Relaxed point defects in OBa (P63/mmc)

Each is one defect in a periodic cell, named by the atoms that it adds and removes. Nearby atoms may have rearranged, and its site needn't be the most stable one. Unless it was free, the lattice is the bulk crystal's, which may come from another functional.

Cs in place of one Ba atom (Ba23CsO24, charge +1), loosely relaxed in r2SCAN:
48
Lattice="7.5737 0 -6.6161 -3.7869 6.559 -6.6161 3.7869 6.559 6.6161" pbc="T T T"
O 3.79 6.232 -12.353
O 3.791 6.237 -10.815
Ba 3.732 4.38 -8.329
Ba 1.832 7.743 -8.252
Ba 5.758 7.685 -8.259
O 3.777 6.606 -6.893
O 5.46 3.409 -6.734
O 1.916 3.3 -6.643
O 0.077 6.619 -6.646
O 7.553 6.605 -6.62
O 5.653 9.738 -6.636
O 1.883 9.827 -6.591
Ba 3.811 2.205 -4.986
Cs 7.577 2.343 -4.961
Ba -1.546 5.263 -4.952
Ba 1.972 5.453 -4.97
Ba 5.673 5.486 -4.973
Ba 3.734 8.689 -4.975
Ba 7.571 8.78 -4.961
Ba 5.34 11.822 -4.968
Ba -0.029 8.765 -4.927
O 3.784 6.586 -3.386
O 3.707 0.056 -3.274
O 1.903 3.275 -3.323
O 0.084 6.506 -3.277
O 7.597 6.605 -3.303
O 5.581 9.767 -3.302
O 1.876 9.863 -3.281
O 5.55 3.411 -3.246
O -1.676 9.97 -3.178
Ba 1.948 1.183 -1.668
Ba 7.552 4.372 -1.711
Ba 3.791 4.459 -1.651
Ba 5.656 7.643 -1.651
Ba 1.913 7.654 -1.654
Ba 9.391 7.689 -1.662
Ba 0.007 4.364 -1.592
Ba 0.058 10.936 -1.591
Ba 3.783 10.93 -1.65
O 2.024 3.414 -0.061
O 7.498 6.51 -0.026
O 1.994 9.764 0.002
O 3.783 6.586 0.081
Ba 1.903 5.479 1.673
Ba 5.604 5.456 1.66
Ba 3.851 8.692 1.673
O 1.915 9.737 3.328
O 3.793 6.604 3.586

Cs in place of one Ba atom (Ba23CsO24, charge +3), loosely relaxed in r2SCAN:
48
Lattice="7.5737 0 -6.6161 -3.7869 6.559 -6.6161 3.7869 6.559 6.6161" pbc="T T T"
O 3.829 6.267 -10.027
Ba 3.694 4.335 -8.281
Ba 5.66 7.573 -8.273
Ba 1.868 7.6 -8.203
O 5.465 3.319 -6.684
O 0.038 6.473 -6.689
O 3.751 6.552 -6.654
O 7.529 6.513 -6.616
O 1.85 9.795 -6.617
O 5.661 9.825 -6.643
Ba 3.754 2.137 -5.057
Ba 1.882 5.385 -4.963
Ba 5.634 5.463 -5.011
Ba -0.068 8.623 -4.982
Ba 3.734 8.7 -4.953
Ba 7.525 8.711 -4.995
Ba -1.808 5.388 -4.886
Ba 5.627 11.901 -4.885
Cs 7.305 2.198 -4.564
O 3.884 12.965 -3.395
O 1.871 3.193 -3.283
O -0.018 6.406 -3.311
O 3.76 6.568 -3.316
O 7.605 6.576 -3.271
O 1.788 9.747 -3.313
O 5.601 9.768 -3.328
O 9.443 9.775 -3.329
O -1.76 9.852 -3.269
O 5.389 3.39 -3.228
Ba 2.067 0.954 -2.003
Ba 3.78 4.447 -1.718
Ba 1.837 7.577 -1.651
Ba 5.653 7.608 -1.685
Ba 9.412 7.701 -1.696
Ba 0.007 10.794 -1.729
Ba -0.062 4.272 -1.603
Ba 7.569 4.361 -1.603
Ba 3.752 10.831 -1.631
O 1.272 2.233 0
O 2.044 3.444 -0.03
O 7.619 6.467 -0.015
O 5.601 9.745 0.01
O 1.85 9.806 0.019
O 3.744 6.525 0.08
Ba 5.646 5.346 1.587
Ba 3.75 8.706 1.628
Ba 1.851 5.491 1.761
O 3.755 6.488 3.523

Cs in place of one Ba atom (Ba23CsO24, charge +2, atomic moments summing to 0.9 μB), relaxed in r2SCAN:
48
Lattice="7.5737 0 -6.6161 -3.7869 6.559 -6.6161 3.7869 6.559 6.6161" pbc="T T T"
O 3.792 6.332 -12.275
O 3.79 6.324 -10.742
Ba 3.73 4.357 -8.332
Ba 5.752 7.682 -8.274
Ba 1.825 7.7 -8.247
O 3.78 6.588 -6.869
O 5.458 3.4 -6.728
O 0.078 6.587 -6.65
O 7.544 6.584 -6.627
O 1.885 9.807 -6.62
O 5.656 9.755 -6.639
Ba 3.798 2.179 -5.01
Cs 7.575 2.426 -4.955
Ba -1.569 5.272 -4.956
Ba 1.97 5.43 -4.98
Ba 5.666 5.498 -5.017
Ba 3.741 8.682 -4.982
Ba 7.581 8.759 -4.967
Ba 5.363 11.834 -4.957
Ba -0.004 8.731 -4.923
O 3.793 6.55 -3.371
O 3.708 0.031 -3.281
O 1.908 3.249 -3.309
O 0.072 6.493 -3.283
O 7.599 6.587 -3.306
O 1.875 9.834 -3.292
O 5.596 9.756 -3.311
O 5.537 3.397 -3.237
O -1.664 9.957 -3.197
Ba 1.969 1.145 -1.686
Ba 3.779 4.419 -1.659
Ba 7.583 4.372 -1.679
Ba 5.662 7.628 -1.664
Ba 9.387 7.687 -1.67
Ba 3.785 10.897 -1.655
Ba -0.009 4.369 -1.624
Ba 1.911 7.625 -1.644
Ba 0.057 10.914 -1.603
O 2.034 3.394 -0.067
O 7.509 6.495 -0.025
O 1.982 9.763 -0.002
O 5.693 9.825 -0.014
O 3.781 6.546 0.066
Ba 5.613 5.429 1.664
Ba 1.909 5.507 1.705
Ba 3.829 8.678 1.672
O 1.91 9.75 3.33
O 3.795 6.585 3.576

Cs in place of one Ba atom (Ba47CsO48, charge -1), relaxed in r2SCAN:
96
Lattice="11.3606 6.559 0 0 13.1181 0 0 0 13.2322" pbc="T T T"
Cs 0 2.188 1.653
Ba 3.777 2.216 1.653
Ba 1.912 5.444 1.654
Ba 5.696 5.477 1.654
Ba 0 8.728 1.653
Ba 3.787 8.747 1.654
Ba 7.584 8.775 1.654
Ba 1.864 12.021 1.654
Ba 5.665 12.035 1.654
Ba 9.448 12.003 1.653
Ba 7.574 15.306 1.654
Ba 9.496 18.58 1.653
O 0 6.546 3.31
O 3.812 6.582 3.31
O 7.584 6.567 3.31
O 1.898 9.808 3.309
O 5.649 9.852 3.309
O 3.776 13.126 3.31
O 7.549 13.14 3.31
O 5.711 16.411 3.31
O 9.462 16.367 3.31
O 2.052 3.373 3.393
O 9.307 9.931 3.393
O 0 12.936 3.394
Ba 1.883 1.1 4.937
Ba 0 4.363 4.937
Ba 9.476 7.66 4.937
Ba 3.826 4.398 4.979
Ba 1.902 7.636 4.957
Ba 5.691 7.67 4.957
Ba 0 10.888 4.979
Ba 3.767 10.934 4.957
Ba 7.534 10.956 4.98
Ba 5.669 14.229 4.957
Ba 9.459 14.195 4.957
Ba 7.593 17.494 4.957
O -0.001 0 6.631
O 1.895 3.281 6.632
O 0 6.538 6.612
O 3.799 6.578 6.626
O 7.593 6.571 6.611
O 1.902 9.82 6.626
O 5.659 9.842 6.625
O 9.466 9.841 6.632
O 3.768 13.131 6.611
O 7.562 13.136 6.626
O 5.7 16.401 6.625
O 9.459 16.38 6.626
Ba 0 2.187 8.27
Ba 3.779 2.193 8.27
Ba 1.894 5.458 8.27
Ba 5.696 5.476 8.27
Ba 9.475 5.471 8.27
Ba 0 8.728 8.27
Ba 3.787 8.747 8.27
Ba 7.581 8.752 8.27
Ba 1.885 12.03 8.269
Ba 5.665 12.035 8.27
Ba 9.466 12.017 8.27
Ba 7.574 15.306 8.269
O 0 0 9.908
O 1.894 3.281 9.909
O 0 6.538 9.928
O 3.799 6.577 9.914
O 7.592 6.571 9.928
O 1.901 9.822 9.914
O 5.66 9.842 9.914
O 9.465 9.84 9.908
O 3.768 13.13 9.928
O 7.561 13.136 9.914
O 5.701 16.401 9.914
O 9.458 16.379 9.914
Ba 1.883 1.1 11.602
Ba -0.001 4.363 11.603
Ba 3.826 4.397 11.56
Ba 1.901 7.636 11.583
Ba 5.691 7.67 11.583
Ba 9.477 7.659 11.602
Ba -0.001 10.887 11.559
Ba 3.767 10.935 11.582
Ba 7.534 10.956 11.561
Ba 5.669 14.229 11.583
Ba 9.458 14.195 11.582
Ba 7.593 17.493 11.583
O 2.052 3.372 13.145
O 9.308 9.932 13.145
O 11.359 19.495 13.146
O 0 6.547 13.23
O 3.812 6.582 13.23
O 7.585 6.567 13.229
O 1.898 9.808 13.229
O 5.649 9.852 13.23
O 3.775 13.126 13.229
O 7.548 13.141 13.23
O 5.711 16.411 13.23
O 9.462 16.366 13.23
